Relaxed surfaces of Tc3Sb3As4 (Im-3m)

Miller indices refer to the conventional cell with roughly a = 9.0 Å. A slab's termination, or an adsorbate's site, needn't be the most stable one. Unless it was free, the lattice is the bulk crystal's, which may come from another functional.

A (211) slab (24 As, 18 Sb and 18 Tc atoms), relaxed in r2SCAN+rVV10:
60
Lattice="7.8376 0 0 0 12.7987 0 0 0 25.524" pbc="T T F"
Sb 1.642 3.476 7.052
As 3.12 12.77 7.39
Sb 3.897 4.732 7.973
Sb 3.814 8.115 8.103
As 5.958 1.98 8.578
Tc 3.532 2.063 8.597
As 0.633 6.418 8.642
Tc 5.908 6.432 8.649
Tc 3.565 10.765 8.615
As 5.978 10.834 8.609
As 6.968 4.323 9.641
As 6.971 8.513 9.619
Tc 1.727 4.253 9.735
As 4.336 0.007 9.818
Tc 6.871 0.002 9.766
Tc 1.711 8.519 9.758
Sb 1.236 11.174 9.831
Sb 1.234 1.587 9.87
Sb 3.912 3.233 10.929
As 2.542 6.382 10.902
As 5.211 6.401 10.927
Sb 3.906 9.574 10.937
Sb 6.544 1.616 11.869
Sb 6.542 11.185 11.87
As 0.854 4.313 12.123
Tc 6.105 4.284 12.136
As 0.86 8.478 12.126
Tc 6.11 8.516 12.13
Tc 0.881 12.792 12.138
As 3.419 12.795 12.276
As 7.031 6.403 13.248
As 1.759 2.087 13.401
Tc 4.345 2.116 13.388
Tc 1.732 6.406 13.386
As 1.753 10.72 13.398
Tc 4.34 10.682 13.394
Sb 3.906 4.783 13.655
Sb 3.908 8.013 13.654
As 0.071 0.017 14.622
Sb 6.539 3.166 14.595
Sb 6.544 9.624 14.587
As 5.239 12.797 14.597
Sb 1.378 4.813 15.654
As 6.114 6.392 15.706
Sb 1.377 8.024 15.693
Tc 0.885 2.146 15.789
Tc 3.579 6.397 15.758
Tc 0.902 10.679 15.766
As 3.482 2.076 15.883
As 3.479 10.685 15.905
Tc 6.918 4.337 16.927
As 4.492 4.42 16.946
As 4.472 8.364 16.915
Tc 6.885 8.433 16.91
As 1.979 12.781 16.882
Tc 4.542 12.767 16.875
Sb 6.636 11.083 17.421
Sb 6.553 1.668 17.551
As 7.33 6.429 18.134
Sb 0.971 2.923 18.472

A (211) slab (24 As, 18 Sb and 18 Tc atoms), relaxed in r2SCAN+rVV10 with the first 20 atoms held:
60
Lattice="7.8376 0 0 0 12.7987 0 0 0 24.6004" pbc="T T F"
Sb 3.919 3.2 10.915
As 2.559 6.399 10.915
As 5.278 6.399 10.915
Sb 3.919 9.599 10.915
Sb 6.531 1.6 11.838
Sb 6.531 11.199 11.838
Tc 0.872 0 12.148
As 0.853 4.31 12.121
Tc 6.097 4.268 12.145
As 0.853 8.489 12.121
Tc 6.097 8.531 12.145
As 3.466 0 12.197
As 6.985 6.399 13.327
As 1.759 2.09 13.403
Tc 4.353 2.131 13.379
Tc 1.74 6.399 13.376
As 1.759 10.709 13.403
Tc 4.353 10.667 13.379
Sb 3.919 4.8 13.686
Sb 3.919 7.999 13.686
Sb 1.617 3.504 7.084
Sb 1.617 9.295 7.084
As 7.117 0 7.207
As 3.113 0 7.383
Sb 3.951 4.678 7.971
Sb 3.951 8.12 7.971
As 5.997 1.92 8.277
As 5.997 10.879 8.277
As 0.663 6.399 8.526
Tc 3.496 2.044 8.588
Tc 5.977 6.399 8.625
Tc 3.496 10.755 8.588
Tc 6.906 0 9.746
Tc 1.752 4.264 9.731
As 7.032 4.383 9.689
As 7.032 8.416 9.689
Tc 1.752 8.535 9.731
As 4.352 0 9.789
Sb 1.24 1.61 9.913
Sb 1.24 11.189 9.913
As 0.048 0 14.607
As 5.205 0 14.58
Sb 6.557 3.168 14.561
Sb 6.557 9.631 14.561
Sb 1.362 4.8 15.723
Sb 1.362 7.998 15.723
Tc 0.914 2.109 15.765
Tc 3.585 6.399 15.765
Tc 0.914 10.69 15.765
As 3.499 2.139 15.891
As 6.164 6.399 15.879
As 3.499 10.66 15.891
As 1.989 0 16.763
Tc 4.547 0 16.891
Tc 6.878 4.235 16.85
Tc 6.878 8.564 16.85
As 4.516 4.486 16.988
As 4.516 8.313 16.988
Sb 6.608 1.684 17.402
Sb 6.608 11.114 17.402

A (111) slab (32 As, 24 Sb and 24 Tc atoms), relaxed in r2SCAN+rVV10:
80
Lattice="12.7987 0 0 6.3994 11.084 0 0 0 24.7834" pbc="T T F"
As 0 0 7.535
Tc 2.147 1.239 8.214
Tc 10.652 1.239 8.214
As 12.799 5.168 8.221
As 10.875 8.5 8.221
As 14.723 8.5 8.221
Tc 6.399 8.605 8.214
Sb 4.956 0.885 8.296
Sb 7.842 0.885 8.296
Sb 3.244 3.85 8.296
Sb 9.554 3.85 8.296
Sb 4.687 6.349 8.296
Sb 8.111 6.349 8.296
As 12.799 2.413 8.883
As 8.489 9.877 8.883
As 17.108 9.877 8.883
Tc 10.753 6.208 9.066
Tc 14.844 6.208 9.066
Tc 12.799 9.751 9.066
As 12.799 7.389 9.935
As 6.399 3.695 9.982
As 2.116 1.221 10.617
As 10.683 1.221 10.617
As 6.399 8.641 10.617
Tc 6.399 1.209 10.699
Tc 4.247 4.937 10.699
Tc 8.552 4.937 10.699
Sb 11.184 4.577 11.102
Sb 14.413 4.577 11.102
Sb 9.556 7.397 11.102
Sb 16.041 7.397 11.102
Sb 11.17 10.193 11.102
Sb 14.427 10.193 11.102
Tc 12.799 2.446 11.495
As 4.308 2.487 11.496
As 8.491 2.487 11.496
As 6.399 6.109 11.496
Tc 8.518 9.861 11.495
Tc 17.08 9.861 11.495
As 0 0 12.222
As 12.799 7.389 12.562
As 6.399 1.28 13.288
As 4.308 4.902 13.288
As 8.491 4.902 13.288
Tc 12.799 4.943 13.289
Tc 10.68 8.612 13.289
Tc 14.917 8.612 13.289
Sb 11.184 2.812 13.681
Sb 14.413 2.812 13.681
Sb 8.028 8.28 13.681
Sb 17.57 8.28 13.681
Sb 9.642 11.076 13.681
Sb 15.956 11.076 13.681
Tc 4.247 2.452 14.084
Tc 8.552 2.452 14.084
Tc 6.399 6.18 14.084
As 10.683 6.168 14.167
As 14.914 6.168 14.167
As 12.799 9.832 14.167
As 0 0 14.848
As 6.399 3.695 14.802
Tc 2.046 1.181 15.718
Tc 10.753 1.181 15.718
Tc 6.399 8.722 15.718
As 12.799 4.976 15.901
As 10.709 8.596 15.901
As 14.889 8.596 15.901
Sb 4.687 1.04 16.488
Sb 8.111 1.04 16.488
Sb 3.244 3.539 16.488
Sb 9.554 3.539 16.488
Sb 4.956 6.505 16.488
Sb 7.842 6.505 16.488
As 12.799 2.221 16.562
Tc 10.652 6.15 16.569
Tc 14.945 6.15 16.569
Tc 12.799 9.868 16.569
As 8.323 9.973 16.562
As 17.274 9.973 16.562
As 12.799 7.389 17.248

A (110) slab (16 As, 12 Sb and 12 Tc atoms), relaxed in r2SCAN+rVV10 with the first 14 atoms held:
40
Lattice="7.8376 0 0 -2.6125 7.3894 0 0 0 26.749" pbc="T T F"
Tc 0.872 1.234 11.53
As 3.466 1.282 11.53
As 0.053 3.695 11.53
As 5.172 3.695 11.53
As 1.759 6.107 11.53
Tc 4.353 6.156 11.53
Sb 6.531 0.924 13.13
Sb -1.306 6.466 13.13
As 1.759 2.488 13.619
As 3.466 4.901 13.619
Tc 4.353 2.464 13.661
Tc 0.872 4.925 13.661
Sb 3.919 0 14.73
Sb -1.306 3.695 14.73
As 0.761 1.076 7.28
As 4.465 6.314 7.28
Tc 6.207 1.153 7.492
Tc -0.982 6.237 7.492
Sb 3.919 0 8.164
Sb -1.306 3.695 8.164
As 1.796 2.54 9.407
As 3.429 4.85 9.407
Tc 4.377 2.447 9.472
Tc 0.848 4.942 9.472
Sb 6.524 0.929 10.002
Sb -1.299 6.46 10.002
As 0.868 1.227 15.798
Tc 6.14 1.2 15.757
Tc -0.915 6.189 15.757
As 4.357 6.162 15.798
Sb 3.966 2.738 16.395
Sb 1.259 4.651 16.395
Tc 1.714 2.424 17.8
Tc 3.511 4.965 17.8
As 5.543 0.017 17.996
As 7.056 2.158 17.996
As -1.831 5.232 17.996
As -0.318 7.372 17.996
Sb 3.766 2.879 19.576
Sb 1.459 4.511 19.576

A (321) slab (40 As, 30 Sb and 30 Tc atoms), relaxed in r2SCAN+rVV10 with the first 36 atoms held:
100
Lattice="7.8376 0 0 -2.6125 19.5504 0 0 0 27.3729" pbc="T T F"
Sb 3.919 1.047 11.453
Sb 3.919 15.71 11.453
As 4.372 10.716 12.008
As 2.559 4.189 12.057
As 5.278 4.189 12.057
Sb 1.306 9.077 12.057
Tc -0.872 10.707 12.055
Tc -1.74 17.223 12.06
As 0.853 17.213 12.107
Sb 3.919 18.852 12.057
Sb 3.919 7.331 12.662
Sb 1.306 12.219 12.662
As 0.853 1.91 12.847
Tc 6.097 1.864 12.863
As -0.853 14.934 12.897
Tc 1.74 14.897 12.865
As 0.853 6.013 13.637
Tc 6.097 6.05 13.669
As -0.853 19.037 13.686
Tc 1.74 19.083 13.671
Sb 6.531 8.728 13.872
Sb 3.919 13.615 13.872
As 6.985 3.733 14.427
Sb 3.919 2.095 14.476
Tc 1.74 3.724 14.474
Tc 0.872 10.24 14.478
As 3.466 10.231 14.526
Sb -1.306 11.87 14.476
As 2.559 16.757 14.476
As 5.278 16.757 14.476
Sb 6.531 0.349 15.081
Sb 3.919 5.237 15.081
Tc 4.353 7.915 15.284
As 1.759 7.951 15.315
Tc -1.74 14.432 15.282
As 0.853 14.478 15.266
As 0.408 18.103 7.38
Sb 1.645 2.082 7.714
As 3.281 16.02 8.117
Tc 0.906 15.954 8.213
Sb 1.648 7.813 8.842
As 5.953 0.29 8.907
Tc 3.528 0.365 8.949
Sb 3.92 3.085 8.855
As 4.444 13.101 8.92
Tc -0.966 13.453 9.063
Sb 3.95 6.412 9.517
Sb -1.404 16.033 9.514
As -0.308 11.145 9.605
As 2.868 11.131 9.574
As 1.709 17.669 9.741
Tc 4.237 17.668 9.697
As 0.661 4.622 9.76
Tc 5.965 4.612 9.818
Sb 1.328 14.181 10.148
Sb -1.387 19.197 10.106
As 6.025 9.024 10.328
As 6.995 2.373 10.421
Tc 1.742 2.288 10.494
Tc 3.54 8.891 10.572
As -0.814 6.466 11.205
Tc 1.76 6.51 11.305
Tc 3.523 13.01 11.308
As 6.088 13.019 11.298
As 1.785 12.02 16.113
Tc 4.346 12.073 16.087
Tc -1.743 18.615 16.087
As 0.863 18.59 16.104
Sb 6.549 6.654 16.272
Sb 1.341 1.746 16.389
Tc 3.559 3.244 16.836
As 6.076 3.25 16.812
As 0.056 9.754 16.894
As 5.227 9.765 16.859
Sb 3.912 14.653 16.855
As -0.833 16.306 16.885
Tc 1.75 16.28 16.87
Sb 1.377 4.865 17.077
Sb -1.274 12.872 17.428
Tc 6.881 1.023 17.606
Tc 0.909 7.461 17.632
As 4.338 1 17.748
As 3.498 7.444 17.747
Sb 3.944 17.881 17.693
Tc 6.879 5.047 18.335
As 4.455 4.955 18.352
Tc 0.919 11.601 18.417
As 3.51 11.577 18.569
Sb -1.435 19.253 18.79
Sb 1.387 14.257 18.919
As 1.993 9.345 19.056
Tc 4.573 9.304 19.115
As 7.237 2.841 19.201
Tc 3.637 15.706 19.172
Sb 6.645 7.554 19.333
As -1.696 15.783 19.355
Sb 1.422 17.264 19.416
Tc -0.935 13.469 19.855
Sb -1.205 10.85 19.953
As 4.539 13.658 20.056

A (211) slab (16 As, 12 Sb and 12 Tc atoms), relaxed in RPBE:
40
Lattice="7.9509 0 0 0 12.9838 0 0 0 21.9362" pbc="T T F"
Sb 1.677 3.513 7.026
As 3.177 12.93 7.372
Sb 3.98 4.783 7.961
Sb 3.884 8.226 8.124
Tc 3.583 2.085 8.579
Tc 3.624 10.899 8.623
As 6.054 2.007 8.661
As 0.639 6.532 8.712
Tc 6.015 6.528 8.679
As 6.079 10.985 8.692
Tc 1.756 4.328 9.725
As 7.071 4.406 9.692
As 7.075 8.64 9.718
As 4.44 0.005 9.782
Tc 6.97 0.012 9.835
Tc 1.745 8.629 9.788
Sb 1.26 11.325 9.847
Sb 1.252 1.615 9.86
Sb 3.976 3.316 10.938
As 2.656 6.468 10.914
As 5.295 6.516 11.023
Sb 3.975 9.668 10.998
Sb 6.691 1.659 12.089
Tc 6.206 4.355 12.149
Sb 6.699 11.369 12.076
Tc 0.981 12.972 12.101
As 0.876 4.344 12.218
As 0.88 8.578 12.245
Tc 6.195 8.656 12.211
As 3.511 12.979 12.154
As 1.872 1.999 13.244
As 7.312 6.452 13.224
Tc 4.326 2.085 13.313
Tc 1.936 6.455 13.257
As 1.897 10.977 13.275
Tc 4.368 10.899 13.358
Sb 4.067 4.758 13.812
Sb 3.971 8.201 13.976
As 4.774 0.053 14.564
Sb 6.274 9.471 14.91

A (211) slab with H added as an adsorbate (16 As, 1 H, 12 Sb and 12 Tc atoms), relaxed in RPBE with the first 22 atoms held:
41
Lattice="7.9509 0 0 0 12.9838 0 0 0 21.9362" pbc="T T F"
Sb 1.677 3.513 5.776
As 3.177 12.93 6.122
Sb 3.98 4.783 6.711
Sb 3.884 8.226 6.874
Tc 3.583 2.085 7.329
As 6.054 2.007 7.411
Tc 6.015 6.528 7.429
Tc 3.624 10.899 7.373
As 6.079 10.985 7.442
As 0.639 6.532 7.462
As 7.071 4.406 8.442
As 4.44 0.005 8.532
Tc 1.756 4.328 8.475
Tc 1.745 8.629 8.538
As 7.075 8.64 8.468
Tc 6.97 0.012 8.585
Sb 1.252 1.615 8.61
Sb 1.26 11.325 8.597
Sb 3.976 3.316 9.688
As 2.656 6.468 9.664
Sb 3.975 9.668 9.748
As 5.295 6.516 9.773
Sb 6.685 1.669 10.833
Sb 6.69 11.388 10.829
Tc 0.978 0.003 10.853
As 3.506 0.009 10.906
As 0.865 4.364 10.932
Tc 6.209 4.367 10.882
As 0.855 8.635 11.025
Tc 6.189 8.67 10.964
As 1.862 2.025 11.992
As 7.279 6.47 11.983
As 1.886 10.99 12.039
Tc 4.319 2.1 12.064
Tc 1.918 6.485 12.055
Tc 4.36 10.913 12.106
Sb 4.086 4.778 12.57
Sb 3.97 8.222 12.758
H 1.627 5.325 13.213
As 4.766 0.07 13.319
Sb 6.279 9.511 13.656

A (211) slab with H added as an adsorbate (16 As, 1 H, 12 Sb and 12 Tc atoms), relaxed in RPBE with the first 22 atoms held:
41
Lattice="7.9509 0 0 0 12.9838 0 0 0 21.9362" pbc="T T F"
Sb 1.677 3.513 5.776
As 3.177 12.93 6.122
Sb 3.98 4.783 6.711
Sb 3.884 8.226 6.874
Tc 3.583 2.085 7.329
As 6.054 2.007 7.411
Tc 6.015 6.528 7.429
Tc 3.624 10.899 7.373
As 6.079 10.985 7.442
As 0.639 6.532 7.462
As 7.071 4.406 8.442
As 4.44 0.005 8.532
Tc 1.756 4.328 8.475
Tc 1.745 8.629 8.538
As 7.075 8.64 8.468
Tc 6.97 0.012 8.585
Sb 1.252 1.615 8.61
Sb 1.26 11.325 8.597
Sb 3.976 3.316 9.688
As 2.656 6.468 9.664
Sb 3.975 9.668 9.748
As 5.295 6.516 9.773
Sb 6.707 1.629 10.782
Sb 6.711 11.363 10.826
Tc 0.998 0 10.862
As 3.529 0.008 10.919
Tc 6.165 4.331 10.942
As 0.85 4.37 10.961
As 0.869 8.596 10.981
Tc 6.192 8.659 10.958
As 1.879 1.993 12.038
Tc 1.899 6.48 12.004
As 7.291 6.453 12.014
As 1.903 10.974 12.028
Tc 4.376 2.113 12.063
Tc 4.379 10.908 12.108
H 5.898 3.31 12.43
Sb 3.953 4.807 12.566
Sb 3.962 8.219 12.721
As 4.789 0.061 13.317
Sb 6.272 9.454 13.669
